Relaxed structures from a DFT study of Cd on Ga's site next to interstitial H in GaN (P63mc)

They can include metastable forms, forms that only their symmetry keeps from distorting, and reference structures, such as a clean host or a free molecule. Many lattices were held, and may come from another functional. Learned potentials proposed many of the starting structures, and made any amorphous part.

A supercell with the defect (1 Cd, 35 Ga, 1 H and 36 N atoms), relaxed in r2SCAN:
73
Lattice="-7.9599 2.7574 5.1846 7.9599 -2.7574 5.1846 4.7759 8.2721 5.1846" pbc="T T T"
N 0.016 1.841 1.948
Ga -1.568 0.925 2.578
Ga 1.604 0.922 2.616
N 6.386 -1.845 4.549
N -1.563 0.926 4.542
N 4.778 0.916 4.542
N 3.159 3.643 4.541
N -3.178 3.698 4.548
N -0.007 3.682 4.539
N 1.599 0.93 4.569
Ga 4.803 -0.918 5.177
Ga 0.018 1.848 5.182
Ga 3.189 1.828 5.187
Ga 6.354 1.833 5.191
Ga -3.088 1.915 5.245
Ga -1.582 4.613 5.187
Ga 1.589 4.586 5.179
Ga 4.731 4.576 5.184
Ga 3.165 7.336 5.181
N 4.793 -0.91 7.124
N 3.205 1.843 7.126
N 6.369 1.84 7.141
N -0.014 1.853 7.123
N -4.774 4.597 7.135
N -1.593 4.6 7.137
N 1.59 4.586 7.133
N 4.769 4.598 7.137
N -0.006 7.337 7.128
N 3.181 7.351 7.143
N -3.18 1.842 7.164
N 7.952 4.59 7.162
N 6.386 7.34 7.334
Ga -1.577 0.917 7.787
Ga 4.779 0.921 7.778
Ga 7.963 0.922 7.773
Ga 1.593 0.961 7.755
Ga -3.186 3.691 7.784
Ga -0.005 3.681 7.782
Ga 3.185 3.675 7.778
Ga 6.349 3.676 7.785
Ga 9.554 3.669 7.788
Ga -4.777 6.43 7.78
Ga -1.6 6.436 7.778
Ga 1.592 6.416 7.768
Ga 4.773 6.429 7.803
Ga 7.973 6.426 7.828
H 1.169 8.517 9.259
N 0.33 9.004 9.591
N 1.615 1.107 9.652
N -0.014 3.706 9.732
N 3.204 3.705 9.724
N 6.358 3.682 9.727
N 9.525 3.668 9.732
N -1.621 6.429 9.733
N 1.594 6.412 9.731
N -3.341 9.086 9.656
N 4.765 6.434 9.757
N 7.979 6.425 9.78
Ga 6.36 7.359 10.349
Ga 0.013 1.861 10.359
Ga 3.191 1.877 10.367
Ga 1.603 4.578 10.367
Ga 4.777 4.602 10.374
Ga 7.951 4.577 10.366
Ga -0.028 7.236 10.427
Ga 3.185 7.351 10.377
Cd -1.594 10.111 10.367
N 1.595 4.595 12.319
N 4.774 4.58 12.312
N 3.161 7.363 12.313
N 6.339 7.37 12.325
Ga 7.94 6.449 12.817
Ga 4.74 6.418 12.944

A supercell with the defect (1 Cd, 35 Ga, 1 H and 36 N atoms), relaxed in HSE06:
73
Lattice="-7.9599 2.7574 5.1846 7.9599 -2.7574 5.1846 4.7759 8.2721 5.1846" pbc="T T T"
N 0.015 1.841 1.949
Ga -1.569 0.925 2.577
Ga 1.604 0.922 2.617
N 6.385 -1.844 4.549
N -1.564 0.926 4.543
N 4.778 0.916 4.542
N 3.159 3.643 4.541
N -3.178 3.697 4.549
N -0.007 3.682 4.54
N 1.598 0.93 4.571
Ga 4.802 -0.918 5.175
Ga 0.018 1.848 5.182
Ga 3.189 1.828 5.187
Ga 6.354 1.833 5.189
Ga -3.088 1.916 5.244
Ga -1.583 4.613 5.186
Ga 1.589 4.586 5.178
Ga 4.731 4.577 5.183
Ga 3.165 7.335 5.179
N 4.793 -0.91 7.123
N 3.204 1.844 7.127
N 6.369 1.84 7.141
N -0.014 1.853 7.124
N -4.774 4.597 7.136
N -1.594 4.6 7.138
N 1.59 4.587 7.134
N 4.769 4.598 7.138
N -0.006 7.337 7.127
N 3.181 7.351 7.143
N -3.18 1.842 7.163
N 7.952 4.59 7.161
N 6.386 7.341 7.335
Ga -1.578 0.916 7.786
Ga 4.779 0.922 7.776
Ga 7.963 0.922 7.773
Ga 1.594 0.961 7.756
Ga -3.186 3.691 7.783
Ga -0.005 3.681 7.781
Ga 3.186 3.676 7.777
Ga 6.349 3.676 7.784
Ga 9.554 3.669 7.787
Ga -4.777 6.43 7.779
Ga -1.6 6.436 7.778
Ga 1.592 6.417 7.766
Ga 4.775 6.43 7.803
Ga 7.971 6.428 7.826
H 1.17 8.516 9.267
N 0.33 9.004 9.592
N 1.614 1.107 9.653
N -0.015 3.707 9.732
N 3.204 3.705 9.724
N 6.358 3.682 9.727
N 9.524 3.667 9.732
N -1.619 6.429 9.734
N 1.595 6.414 9.731
N -3.341 9.086 9.657
N 4.766 6.434 9.758
N 7.979 6.425 9.779
Ga 6.36 7.36 10.349
Ga 0.014 1.862 10.358
Ga 3.19 1.877 10.366
Ga 1.603 4.579 10.365
Ga 4.776 4.602 10.373
Ga 7.951 4.577 10.364
Ga -0.027 7.235 10.427
Ga 3.186 7.351 10.377
Cd -1.598 10.114 10.369
N 1.594 4.595 12.32
N 4.774 4.58 12.313
N 3.162 7.363 12.314
N 6.342 7.368 12.327
Ga 7.942 6.447 12.816
Ga 4.741 6.417 12.944

A supercell with the defect (1 Cd, 35 Ga, 1 H and 36 N atoms), relaxed in PBEsol:
73
Lattice="-7.9599 2.7574 5.1846 7.9599 -2.7574 5.1846 4.7759 8.2721 5.1846" pbc="T T T"
N 0.014 1.841 1.949
Ga -1.57 0.926 2.579
Ga 1.604 0.923 2.615
N 6.386 -1.845 4.549
N -1.566 0.927 4.543
N 4.778 0.916 4.542
N 3.158 3.644 4.541
N -3.179 3.7 4.548
N -0.007 3.682 4.539
N 1.598 0.93 4.568
Ga 4.801 -0.919 5.177
Ga 0.017 1.848 5.182
Ga 3.188 1.828 5.187
Ga 6.354 1.832 5.191
Ga -3.093 1.918 5.246
Ga -1.583 4.613 5.187
Ga 1.588 4.586 5.179
Ga 4.732 4.576 5.184
Ga 3.166 7.336 5.181
N 4.792 -0.909 7.123
N 3.204 1.844 7.126
N 6.369 1.84 7.14
N -0.014 1.853 7.124
N -4.774 4.597 7.135
N -1.594 4.6 7.137
N 1.589 4.587 7.133
N 4.769 4.598 7.137
N -0.007 7.337 7.127
N 3.181 7.351 7.143
N -3.18 1.843 7.165
N 7.952 4.589 7.162
N 6.387 7.341 7.33
Ga -1.577 0.917 7.787
Ga 4.779 0.922 7.777
Ga 7.963 0.922 7.774
Ga 1.594 0.96 7.755
Ga -3.186 3.692 7.785
Ga -0.005 3.682 7.782
Ga 3.185 3.676 7.778
Ga 6.349 3.676 7.786
Ga 9.554 3.669 7.788
Ga -4.777 6.432 7.78
Ga -1.6 6.436 7.778
Ga 1.591 6.418 7.768
Ga 4.774 6.43 7.802
Ga 7.973 6.427 7.825
H 1.191 8.504 9.265
N 0.333 9.002 9.59
N 1.616 1.103 9.653
N -0.014 3.705 9.732
N 3.203 3.706 9.723
N 6.357 3.682 9.727
N 9.526 3.668 9.732
N -1.623 6.427 9.733
N 1.593 6.414 9.731
N -3.337 9.087 9.657
N 4.765 6.435 9.755
N 7.979 6.426 9.777
Ga 6.36 7.359 10.349
Ga 0.013 1.859 10.36
Ga 3.191 1.877 10.368
Ga 1.602 4.579 10.366
Ga 4.776 4.602 10.373
Ga 7.951 4.578 10.365
Ga -0.033 7.237 10.429
Ga 3.185 7.351 10.378
Cd -1.597 10.113 10.369
N 1.594 4.595 12.319
N 4.774 4.58 12.312
N 3.161 7.363 12.313
N 6.339 7.37 12.323
Ga 7.939 6.449 12.821
Ga 4.741 6.418 12.944

A supercell with the defect (1 Cd, 35 Ga, 1 H and 36 N atoms), relaxed in RPBE:
73
Lattice="-7.9599 2.7574 5.1846 7.9599 -2.7574 5.1846 4.7759 8.2721 5.1846" pbc="T T T"
N 0.015 1.841 1.949
Ga -1.57 0.926 2.58
Ga 1.604 0.923 2.614
N 6.387 -1.846 4.549
N -1.563 0.928 4.543
N 4.778 0.915 4.542
N 3.158 3.643 4.541
N -3.179 3.7 4.548
N -0.007 3.683 4.539
N 1.599 0.931 4.568
Ga 4.804 -0.919 5.177
Ga 0.018 1.849 5.182
Ga 3.19 1.827 5.187
Ga 6.354 1.832 5.191
Ga -3.091 1.918 5.248
Ga -1.583 4.614 5.187
Ga 1.589 4.587 5.18
Ga 4.731 4.576 5.185
Ga 3.167 7.337 5.183
N 4.793 -0.909 7.124
N 3.205 1.844 7.126
N 6.369 1.84 7.141
N -0.015 1.854 7.124
N -4.774 4.597 7.135
N -1.594 4.6 7.138
N 1.589 4.587 7.133
N 4.769 4.598 7.137
N -0.008 7.337 7.128
N 3.18 7.352 7.144
N -3.181 1.842 7.167
N 7.952 4.59 7.164
N 6.387 7.34 7.331
Ga -1.577 0.917 7.787
Ga 4.779 0.921 7.778
Ga 7.963 0.922 7.773
Ga 1.593 0.961 7.754
Ga -3.186 3.692 7.785
Ga -0.005 3.682 7.783
Ga 3.184 3.676 7.778
Ga 6.348 3.676 7.786
Ga 9.554 3.668 7.788
Ga -4.776 6.432 7.781
Ga -1.6 6.437 7.779
Ga 1.59 6.418 7.769
Ga 4.773 6.43 7.8
Ga 7.973 6.426 7.828
H 1.183 8.508 9.257
N 0.337 8.999 9.587
N 1.617 1.103 9.653
N -0.015 3.705 9.733
N 3.204 3.705 9.723
N 6.357 3.683 9.727
N 9.526 3.668 9.733
N -1.624 6.428 9.733
N 1.593 6.411 9.732
N -3.337 9.087 9.657
N 4.763 6.435 9.755
N 7.979 6.426 9.781
Ga 6.359 7.36 10.347
Ga 0.014 1.857 10.361
Ga 3.192 1.877 10.368
Ga 1.603 4.577 10.367
Ga 4.776 4.603 10.373
Ga 7.951 4.577 10.366
Ga -0.032 7.235 10.43
Ga 3.182 7.352 10.377
Cd -1.585 10.106 10.365
N 1.594 4.595 12.319
N 4.774 4.581 12.312
N 3.159 7.364 12.313
N 6.336 7.372 12.323
Ga 7.936 6.452 12.815
Ga 4.74 6.419 12.942
